Relaxed surfaces of W4O20Na15 (P-1)

Miller indices refer to the conventional cell with roughly a = 7.1 Å, b = 16.0 Å, c = 8.8 Å, alpha = 99.3°, beta = 90.2°, gamma = 103.7°. A slab's termination, or an adsorbate's site, needn't be the most stable one. Unless it was free, the lattice is the bulk crystal's, which may come from another functional.

A (010) slab (30 Na, 40 O and 8 W atoms, net moment 2 μB), relaxed in r2SCAN+U:
78
Lattice="7.1146 0 0 -0.0388 8.792 0 0 0 30.2561" pbc="T T F"
Na 0.065 3.074 6.443
O 5.118 2.9 7.013
O 1.491 7.372 7.048
Na 3.089 2.104 7.067
Na 6.523 6.583 7.121
O 0.973 1.35 7.488
O 4.567 5.677 7.679
Na 2.287 5.508 7.909
Na 5.645 0.971 8.045
O 6.952 4.55 8.108
O 3.363 0.22 8.235
W 5.083 4.1 8.444
W 1.494 8.617 8.358
O 3.242 3.628 8.778
O 6.808 8.078 8.872
Na 4.515 7.265 9.314
Na 0.898 2.897 9.388
O 5.706 2.638 9.763
O 2.155 6.997 9.801
Na 3.619 1.762 10.091
Na 0.035 6.091 10.052
O 1.632 0.657 10.225
O 5.147 5.026 10.27
Na 6.462 0.52 10.84
Na 2.86 4.849 10.787
O 4.083 8.607 11.215
O 0.44 4.17 11.276
W 2.407 7.958 11.471
W 5.743 3.68 11.679
O 3.906 3.164 11.911
O 0.416 7.674 11.96
O 2.783 6.462 12.423
O 6.328 2.114 12.495
Na 1.53 2.513 12.542
O 2.061 0.297 12.941
Na 4.291 1.221 13.147
O 5.675 4.772 13.14
Na 0.662 5.673 13.074
Na 3.537 4.393 13.881
Na 7.075 8.789 13.881
O 1.395 4.021 14.615
Na 2.781 7.572 14.609
Na 6.409 3.118 14.681
O 5.008 8.497 14.814
Na 5.539 6.28 15.214
O 4.286 2.334 15.332
O 0.743 6.68 15.26
O 6.651 1.119 15.797
O 3.164 5.63 15.845
W 1.327 5.112 16.076
W 4.664 0.839 16.284
O 2.989 0.187 16.539
O 6.63 4.624 16.48
Na 0.607 8.272 16.917
Na 4.21 3.945 16.97
O 1.923 3.768 17.486
O 5.438 8.137 17.532
Na 7.033 2.705 17.705
Na 3.451 7.032 17.665
O 4.914 1.798 17.955
O 1.364 6.156 17.995
Na 2.554 1.53 18.438
Na 6.171 5.896 18.368
O 0.262 0.717 18.883
O 3.828 5.167 18.979
W 1.986 4.696 19.312
W 5.576 0.178 19.397
O 3.707 8.575 19.521
O 0.117 4.245 19.649
Na 1.425 7.824 19.712
Na 4.781 3.285 19.847
O 2.502 3.117 20.075
O 6.097 7.445 20.269
Na 0.547 2.212 20.634
O 5.579 1.423 20.708
O 1.952 5.894 20.745
Na 3.981 6.69 20.69
Na 7.004 5.722 21.314

A (010) slab with H added as an adsorbate (1 H, 30 Na, 40 O and 8 W atoms, net moment 1 μB), relaxed in r2SCAN+U with the first 25 atoms held:
79
Lattice="7.1146 0 0 -0.0388 8.792 0 0 0 30.2561" pbc="T T F"
Na 0.065 3.074 6.443
O 5.118 2.9 7.013
O 1.491 7.372 7.048
Na 3.089 2.104 7.067
Na 6.523 6.583 7.121
O 0.973 1.35 7.488
O 4.567 5.677 7.679
Na 2.287 5.508 7.909
Na 5.645 0.971 8.045
O 6.952 4.55 8.108
O 3.363 0.22 8.235
W 5.083 4.1 8.444
W 1.494 8.617 8.358
O 3.242 3.628 8.778
O 6.808 8.078 8.872
Na 4.515 7.265 9.314
Na 0.898 2.897 9.388
O 5.706 2.638 9.763
O 2.155 6.997 9.801
Na 3.619 1.762 10.091
Na 0.035 6.091 10.052
O 1.632 0.657 10.225
O 5.147 5.026 10.27
Na 6.462 0.52 10.84
Na 2.86 4.849 10.787
O 4.07 8.606 11.218
O 0.447 4.172 11.269
W 2.398 7.948 11.479
W 5.75 3.678 11.677
O 3.914 3.167 11.908
O 0.415 7.693 11.983
O 2.774 6.451 12.426
O 6.337 2.111 12.482
Na 1.54 2.482 12.471
O 2.042 0.292 12.943
Na 4.28 1.202 13.128
Na 0.661 5.695 13.054
O 5.703 4.758 13.153
Na 7.069 0.066 13.925
Na 3.583 4.378 13.865
O 1.422 4.031 14.581
Na 6.451 3.091 14.683
Na 2.801 7.626 14.651
O 4.923 8.391 14.717
Na 5.579 6.283 15.226
O 4.363 2.317 15.27
O 0.81 6.662 15.324
O 6.719 1.201 15.881
O 3.215 5.593 15.904
W 1.397 5.072 16.039
W 4.884 0.787 16.131
O 3.149 0.211 16.593
O 6.739 4.636 16.582
Na 0.763 8.413 16.918
Na 4.268 3.845 16.95
O 2.006 3.826 17.549
O 5.576 8.121 17.54
Na 0.088 2.576 17.579
Na 3.572 7.104 17.667
O 5.014 1.771 17.997
O 1.501 6.238 18.163
Na 2.709 1.521 18.406
Na 6.29 6.047 18.366
O 0.356 0.773 18.972
O 3.934 5.102 19.054
W 5.617 0.286 19.346
W 2.07 4.856 19.286
Na 5.291 3.431 19.558
O 3.777 8.558 19.559
O 0.316 4.247 19.731
Na 1.526 7.942 19.836
O 2.569 3.014 20.227
O 6.19 7.524 20.259
H 3.411 2.736 20.6
O 5.536 1.553 20.67
Na 0.585 2.186 20.718
Na 4.134 6.736 20.732
O 2.097 5.917 20.804
Na 0.002 5.825 21.338

A (010) slab with H added as an adsorbate (1 H, 30 Na, 40 O and 8 W atoms, net moment 1 μB), relaxed in r2SCAN+U with the first 25 atoms held:
79
Lattice="7.1146 0 0 -0.0388 8.792 0 0 0 30.2561" pbc="T T F"
Na 0.065 3.074 6.443
O 5.118 2.9 7.013
O 1.491 7.372 7.048
Na 3.089 2.104 7.067
Na 6.523 6.583 7.121
O 0.973 1.35 7.488
O 4.567 5.677 7.679
Na 2.287 5.508 7.909
Na 5.645 0.971 8.045
O 6.952 4.55 8.108
O 3.363 0.22 8.235
W 5.083 4.1 8.444
W 1.494 8.617 8.358
O 3.242 3.628 8.778
O 6.808 8.078 8.872
Na 4.515 7.265 9.314
Na 0.898 2.897 9.388
O 5.706 2.638 9.763
O 2.155 6.997 9.801
Na 3.619 1.762 10.091
Na 0.035 6.091 10.052
O 1.632 0.657 10.225
O 5.147 5.026 10.27
Na 6.462 0.52 10.84
Na 2.86 4.849 10.787
O 4.075 8.608 11.212
O 0.443 4.172 11.269
W 2.403 7.952 11.475
W 5.747 3.677 11.681
O 3.912 3.161 11.912
O 0.417 7.687 11.972
O 2.78 6.458 12.424
O 6.341 2.11 12.481
Na 1.543 2.479 12.453
O 2.05 0.298 12.938
Na 0.671 5.678 13.033
Na 4.29 1.198 13.131
O 5.699 4.748 13.163
Na 7.085 0.058 13.908
Na 3.595 4.268 13.937
O 1.428 4.074 14.611
Na 2.83 7.626 14.612
Na 6.496 3.066 14.692
O 4.944 8.37 14.681
Na 5.552 6.258 15.201
O 0.801 6.704 15.241
O 4.397 2.275 15.301
O 6.743 1.165 15.878
O 3.222 5.555 15.925
W 1.373 5.184 16.035
W 4.918 0.715 16.13
O 3.18 0.146 16.583
O 6.76 4.614 16.561
Na 0.792 8.395 16.909
Na 4.364 3.805 16.954
O 2.058 3.589 17.53
O 5.608 8.061 17.489
Na 0.026 2.537 17.595
Na 3.581 7.038 17.689
O 5.045 1.71 18.047
O 1.499 6.078 18.042
Na 2.754 1.386 18.436
Na 6.299 5.95 18.374
O 0.426 0.684 18.934
O 3.882 5.126 19.039
W 2.099 4.486 19.132
W 5.679 0.222 19.34
O 3.83 8.503 19.551
O 0.294 4.256 19.702
Na 1.525 7.748 19.77
Na 4.918 3.229 19.854
O 2.628 3.099 20.191
O 6.232 7.423 20.193
O 5.702 1.387 20.733
Na 0.671 2.127 20.666
Na 4.157 6.693 20.672
O 2.129 5.842 21.058
Na 7.069 5.754 21.288
H 2.393 5.136 21.656

A (010) slab with H added as an adsorbate (1 H, 30 Na, 40 O and 8 W atoms, net moment 1 μB), relaxed in r2SCAN+U with the first 25 atoms held:
79
Lattice="7.1146 0 0 -0.0388 8.792 0 0 0 30.2561" pbc="T T F"
Na 0.065 3.074 6.443
O 5.118 2.9 7.013
O 1.491 7.372 7.048
Na 3.089 2.104 7.067
Na 6.523 6.583 7.121
O 0.973 1.35 7.488
O 4.567 5.677 7.679
Na 2.287 5.508 7.909
Na 5.645 0.971 8.045
O 6.952 4.55 8.108
O 3.363 0.22 8.235
W 5.083 4.1 8.444
W 1.494 8.617 8.358
O 3.242 3.628 8.778
O 6.808 8.078 8.872
Na 4.515 7.265 9.314
Na 0.898 2.897 9.388
O 5.706 2.638 9.763
O 2.155 6.997 9.801
Na 3.619 1.762 10.091
Na 0.035 6.091 10.052
O 1.632 0.657 10.225
O 5.147 5.026 10.27
Na 6.462 0.52 10.84
Na 2.86 4.849 10.787
O 4.074 8.61 11.213
O 0.446 4.17 11.269
W 2.4 7.955 11.474
W 5.751 3.678 11.679
O 3.914 3.164 11.909
O 0.418 7.691 11.985
O 2.784 6.458 12.416
O 6.338 2.114 12.495
Na 1.541 2.501 12.502
O 2.053 0.299 12.944
Na 4.285 1.207 13.109
O 5.696 4.765 13.145
Na 0.68 5.68 13.063
Na 3.562 4.376 13.869
Na 7.106 0.031 13.952
O 1.431 4.046 14.605
Na 2.818 7.596 14.61
Na 6.49 3.09 14.698
O 4.933 8.399 14.711
Na 5.571 6.234 15.121
O 4.376 2.308 15.291
O 0.794 6.707 15.265
O 3.219 5.62 15.83
O 6.72 1.167 15.965
W 4.884 0.777 16.117
W 1.382 5.138 16.062
O 6.693 4.65 16.483
O 3.176 0.191 16.627
Na 4.292 3.919 16.935
Na 0.822 8.344 16.868
O 2 3.791 17.484
Na 0.014 2.717 17.612
Na 3.549 7.022 17.613
O 5.531 8.101 17.614
O 1.455 6.175 17.999
O 5.049 1.734 18.067
Na 2.707 1.616 18.293
Na 6.26 5.925 18.345
O 0.475 0.789 18.92
O 3.921 5.183 18.955
W 5.848 0.328 19.268
W 2.084 4.697 19.296
O 0.214 4.262 19.661
Na 1.499 7.783 19.686
Na 4.913 3.332 19.817
O 3.644 8.702 19.753
O 2.616 3.115 20.06
O 6.181 7.526 20.175
H 3.625 0.596 20.429
Na 4.111 6.708 20.635
O 5.667 1.442 20.699
Na 0.655 2.293 20.697
O 2.064 5.894 20.737
Na -0.022 5.805 21.26

A (010) slab with H added as an adsorbate (1 H, 30 Na, 40 O and 8 W atoms, net moment 1 μB), relaxed in r2SCAN+U with the first 25 atoms held:
79
Lattice="7.1146 0 0 -0.0388 8.792 0 0 0 30.2561" pbc="T T F"
Na 0.065 3.074 6.443
O 5.118 2.9 7.013
O 1.491 7.372 7.048
Na 3.089 2.104 7.067
Na 6.523 6.583 7.121
O 0.973 1.35 7.488
O 4.567 5.677 7.679
Na 2.287 5.508 7.909
Na 5.645 0.971 8.045
O 6.952 4.55 8.108
O 3.363 0.22 8.235
W 5.083 4.1 8.444
W 1.494 8.617 8.358
O 3.242 3.628 8.778
O 6.808 8.078 8.872
Na 4.515 7.265 9.314
Na 0.898 2.897 9.388
O 5.706 2.638 9.763
O 2.155 6.997 9.801
Na 3.619 1.762 10.091
Na 0.035 6.091 10.052
O 1.632 0.657 10.225
O 5.147 5.026 10.27
Na 6.462 0.52 10.84
Na 2.86 4.849 10.787
O 4.07 8.607 11.213
O 0.448 4.172 11.271
W 2.395 7.953 11.475
W 5.753 3.682 11.68
O 3.916 3.17 11.906
O 0.415 7.689 11.986
O 2.78 6.455 12.419
O 6.339 2.115 12.495
Na 1.545 2.506 12.513
O 2.047 0.296 12.946
Na 4.282 1.206 13.081
O 5.7 4.768 13.146
Na 0.676 5.682 13.079
Na 3.556 4.426 13.843
Na 7.087 0.03 13.947
O 1.445 4.042 14.62
Na 2.814 7.592 14.62
Na 6.504 3.108 14.689
O 4.91 8.424 14.717
O 4.344 2.339 15.22
Na 5.578 6.265 15.19
O 0.795 6.692 15.294
O 3.228 5.613 15.84
O 6.699 1.167 15.949
W 4.853 0.854 16.087
W 1.392 5.126 16.087
O 6.71 4.608 16.504
O 3.19 0.193 16.651
Na 4.293 3.915 16.922
Na 0.826 8.355 16.89
O 2.027 3.76 17.507
Na 0.05 2.633 17.644
Na 3.549 6.997 17.624
O 5.623 7.947 17.576
O 5.048 1.669 18.003
O 1.473 6.147 18.01
Na 2.756 1.533 18.435
Na 6.306 5.818 18.384
O 0.345 0.757 19.024
O 3.957 5.145 18.955
W 5.693 0.072 19.182
W 2.122 4.658 19.311
Na 4.994 3.283 19.734
O 0.254 4.207 19.678
Na 1.549 7.813 19.725
O 3.865 8.622 19.673
O 2.667 3.1 20.109
O 6.22 7.423 20.212
Na 0.669 2.219 20.7
O 2.092 5.879 20.733
Na 4.129 6.649 20.678
O 5.683 1.44 20.849
H 4.828 1.277 21.257
Na 0.03 5.729 21.296

A (010) slab (30 Na, 40 O and 8 W atoms, net moment 2 μB), relaxed in r2SCAN+U with the first 25 atoms held:
78
Lattice="7.1146 0 0 -0.0388 8.792 0 0 0 30.2561" pbc="T T F"
Na 0.065 3.074 6.443
O 5.118 2.9 7.013
O 1.491 7.372 7.048
Na 3.089 2.104 7.067
Na 6.523 6.583 7.121
O 0.973 1.35 7.488
O 4.567 5.677 7.679
Na 2.287 5.508 7.909
Na 5.645 0.971 8.045
O 6.952 4.55 8.108
O 3.363 0.22 8.235
W 5.083 4.1 8.444
W 1.494 8.617 8.358
O 3.242 3.628 8.778
O 6.808 8.078 8.872
Na 4.515 7.265 9.314
Na 0.898 2.897 9.388
O 5.706 2.638 9.763
O 2.155 6.997 9.801
Na 3.619 1.762 10.091
Na 0.035 6.091 10.052
O 1.632 0.657 10.225
O 5.147 5.026 10.27
Na 6.462 0.52 10.84
Na 2.86 4.849 10.787
O 4.071 8.613 11.218
O 0.449 4.167 11.268
W 2.397 7.956 11.473
W 5.754 3.679 11.679
O 3.916 3.167 11.912
O 0.414 7.68 11.975
O 2.782 6.456 12.414
O 6.34 2.116 12.504
Na 1.544 2.504 12.517
O 2.04 0.292 12.946
Na 4.289 1.218 13.119
O 5.701 4.773 13.138
Na 0.681 5.671 13.074
Na 3.567 4.434 13.848
Na 7.042 8.755 13.945
O 1.456 4.019 14.615
Na 2.795 7.555 14.58
Na 6.495 3.136 14.684
O 4.885 8.425 14.716
Na 5.576 6.271 15.214
O 4.475 2.306 15.308
O 0.795 6.681 15.266
O 3.229 5.619 15.836
O 6.76 1.123 15.966
W 1.393 5.115 16.08
W 4.761 0.729 16.175
O 6.7 4.626 16.483
O 3.069 0.204 16.59
Na 0.812 8.274 16.942
Na 4.289 3.896 16.954
O 5.615 8.138 17.369
O 1.997 3.772 17.487
Na 3.558 7.012 17.644
Na -0.01 2.688 17.673
O 4.993 1.728 18.007
O 1.455 6.163 17.98
Na 2.67 1.555 18.418
Na 6.272 5.914 18.354
O 0.352 0.759 18.902
O 3.919 5.162 18.949
W 2.078 4.698 19.305
W 5.654 0.306 19.379
O 3.821 8.544 19.444
O 0.21 4.259 19.658
Na 1.501 7.838 19.689
Na 4.885 3.321 19.842
O 2.601 3.129 20.083
O 6.187 7.493 20.158
Na 4.102 6.705 20.632
Na 0.646 2.242 20.657
O 2.058 5.916 20.721
O 5.648 1.44 20.764
Na -0.019 5.803 21.266
